Relaxed structures from a DFT study of the gas-phase protolysis Ir(C2H4)2Cp + HCOOH → Ir(C2H4)2(HCOO) + CpH

They can include metastable forms and fragments. Learned potentials proposed many of the starting structures.

A free molecule (5 C, 9 H, 1 Ir and 2 O atoms, singlet), relaxed in ωB97X-D3(BJ):
17
pbc="F F F"
Ir -0.386 0.176 -0.047
C 0.043 -1.843 -0.259
H -0.887 -2.347 -0.552
H 0.556 -2.299 0.594
C 0.769 -1.099 -1.223
H 0.427 -1.058 -2.264
H 1.853 -0.977 -1.104
C 1.065 0.258 1.447
H 1.685 -0.643 1.534
H 0.611 0.581 2.391
C 1.353 1.203 0.43
H 2.189 1.043 -0.259
H 1.082 2.257 0.578
O -2.355 0.11 -0.903
C -2.626 1.203 -0.32
H -3.626 1.661 -0.442
O -1.753 1.771 0.402

The reactants' complex (10 C, 15 H, 1 Ir and 2 O atoms, singlet), relaxed in ωB97X-D3(BJ):
28
pbc="F F F"
Ir -0.389 -0.256 0.457
C 1.014 -1.821 0.32
H 1.991 -1.547 0.734
H 1.082 -2.313 -0.656
C -0.049 -2.187 1.211
H 0.134 -2.174 2.292
H -0.768 -2.952 0.904
C -1.972 -1.089 -0.661
H -2.889 -0.494 -0.582
H -2.137 -2.16 -0.508
C -0.934 -0.662 -1.549
H -1.066 0.256 -2.134
H -0.328 -1.419 -2.057
C -0.903 0.864 2.331
H -1.409 0.415 3.183
C 0.517 0.876 2.092
H 1.277 0.461 2.754
C 0.766 1.611 0.88
H 1.739 1.856 0.457
C -0.5 1.988 0.343
H -0.647 2.525 -0.593
C -1.523 1.537 1.241
H -2.595 1.678 1.104
O 1.204 2.148 -2.415
C 2.033 1.29 -2.592
H 2.844 1.366 -3.346
O 2.124 0.139 -1.932
H 1.382 0.064 -1.279
